Relaxed crystal structures

Li3TiN2 (Ia-3), relaxed in r2SCAN:
{"group": "Ia-3", "cell": {"a": 9.664}, "sites": [["Ti", "16c", 0.1178, 0.1178, 0.1178], ["Li", "48e", 0.1556, 0.3851, 0.11], ["N", "8a", 0, 0, 0], ["N", "24d", 0.2276, 0, 0.25]]}

SrTiSi4N7 (P63mc), relaxed in r2SCAN:
{"group": "P6_3mc", "cell": {"a": 5.87, "c": 9.452}, "sites": [["Sr", "2b", "2/3", "1/3", 0.745], ["Ti", "2b", "2/3", "1/3", 0.123], ["Si", "2a", 0, 0, 0.1853], ["Si", "6c", 0.1745, 0.8255, 0.9253], ["N", "6c", 0.8415, 0.1585, 0.2441], ["N", "6c", 0.4937, 0.5063, 0.984], ["N", "2a", 0, 0, -0.0063]]}

VSi17N24 (Pm), relaxed in r2SCAN:
{"group": "Pm", "cell": {"a": 13.242, "b": 2.913, "c": 13.264, "beta": 120.08}, "sites": [["V", "1a", 0.3167, 0, 0.4547], ["Si", "1a", 0.6485, 0, 0.1207], ["Si", "1a", 0.982, 0, 0.7882], ["Si", "1a", 0.208, 0, 0.1882], ["Si", "1a", 0.5475, 0, 0.8638], ["Si", "1a", 0.8776, 0, 0.5276], ["Si", "1a", 0.4742, 0, 0.3483], ["Si", "1a", 0.8074, 0, 0.0193], ["Si", "1a", 0.1375, 0, 0.6858], ["N", "1a", 0.1219, 0, 0.908], ["N", "1a", 0.4632, 0, 0.5885], ["N", "1a", 0.7849, 0, 0.2453], ["N", "1a", 0.4225, 0, 0.8758], ["N", "1a", 0.7552, 0, 0.5437], ["N", "1a", 0.0899, 0, 0.2124], ["N", "1a", 0.4601, 0, 0.2108], ["N", "1a", 0.7926, 0, 0.8813], ["N", "1a", 0.116, 0, 0.5458], ["N", "1a", 0.3328, 0, 0.3231], ["N", "1a", 0.6688, 0, 0.002], ["N", "1a", -0.0017, 0, 0.6669], ["Si", "1b", 0.6846, 0.5, 0.5461], ["Si", "1b", 0.3514, 0.5, 0.8778], ["Si", "1b", 0.018, 0.5, 0.214], ["Si", "1b", 0.7906, 0.5, 0.8084], ["Si", "1b", 0.4554, 0.5, 0.1372], ["Si", "1b", 0.1132, 0.5, 0.4729], ["Si", "1b", 0.5338, 0.5, 0.6563], ["Si", "1b", 0.1937, 0.5, 0.9789], ["Si", "1b", 0.8574, 0.5, 0.3153], ["N", "1b", 0.8804, 0.5, 0.0901], ["N", "1b", 0.5463, 0.5, 0.4214], ["N", "1b", 0.2121, 0.5, 0.7555], ["N", "1b", 0.5771, 0.5, 0.1206], ["N", "1b", 0.2344, 0.5, 0.457], ["N", "1b", 0.9129, 0.5, 0.7927], ["N", "1b", 0.5479, 0.5, 0.7932], ["N", "1b", 0.203, 0.5, 0.1142], ["N", "1b", 0.8745, 0.5, 0.4541], ["N", "1b", 0.6703, 0.5, 0.6693], ["N", "1b", 0.3335, 0.5, -0.0011], ["N", "1b", -0.0041, 0.5, 0.3324]]}

Sr5Ti3Si16N28 (P-43m), relaxed in r2SCAN:
{"group": "P-43m", "cell": {"a": 8.33}, "sites": [["Sr", "1a", 0, 0, 0], ["Sr", "4e", 0.2494, 0.2494, 0.2494], ["Ti", "3c", 0, 0.5, 0.5], ["Si", "4e", 0.6194, 0.6194, 0.6194], ["Si", "12i", 0.122, 0.122, 0.6128], ["N", "4e", 0.7488, 0.7488, 0.7488], ["N", "6f", 0.2833, 0, 0], ["N", "6g", 0.2594, 0.5, 0.5], ["N", "12h", 0.248, 0.5, 0]]}

Lu4TiN5 (I4/m), relaxed in r2SCAN:
{"group": "I4/m", "cell": {"a": 7.304, "c": 4.648}, "sites": [["Ti", "2a", 0, 0, 0], ["Lu", "8h", 0.2021, 0.3999, 0], ["N", "2b", 0, 0, 0.5], ["N", "8h", 0.2865, 0.0954, 0]]}

Sr3Ti4Si16N28 (P-43m), relaxed in r2SCAN:
{"group": "P-43m", "cell": {"a": 8.204}, "sites": [["Sr", "3c", 0, 0.5, 0.5], ["Ti", "4e", 0.7545, 0.7545, 0.7545], ["Si", "4e", 0.3701, 0.3701, 0.3701], ["Si", "12i", 0.8705, 0.8705, 0.369], ["N", "1b", 0.5, 0.5, 0.5], ["N", "3d", 0.5, 0, 0], ["N", "12i", 0.7451, 0.7451, 0.007], ["N", "12i", 0.7499, 0.7499, 0.4934]]}

NiSi2N3 (Cmc21), relaxed in r2SCAN:
{"group": "Cmc2_1", "cell": {"a": 9.195, "b": 5.318, "c": 4.804}, "sites": [["Ni", "4a", 0, 0.3888, 0.01], ["Si", "8b", 0.1691, 0.8389, -0.0031], ["N", "8b", 0.196, 0.8586, 0.357], ["N", "4a", 0, 0.26, 0.4024]]}

Ti3VN4 (Pm-3m), relaxed in PBEsol:
{"group": "Pm-3m", "cell": {"a": 4.178}, "sites": [["V", "1a", 0, 0, 0], ["Ti", "3c", 0, 0.5, 0.5], ["N", "1b", 0.5, 0.5, 0.5], ["N", "3d", 0.5, 0, 0]]}
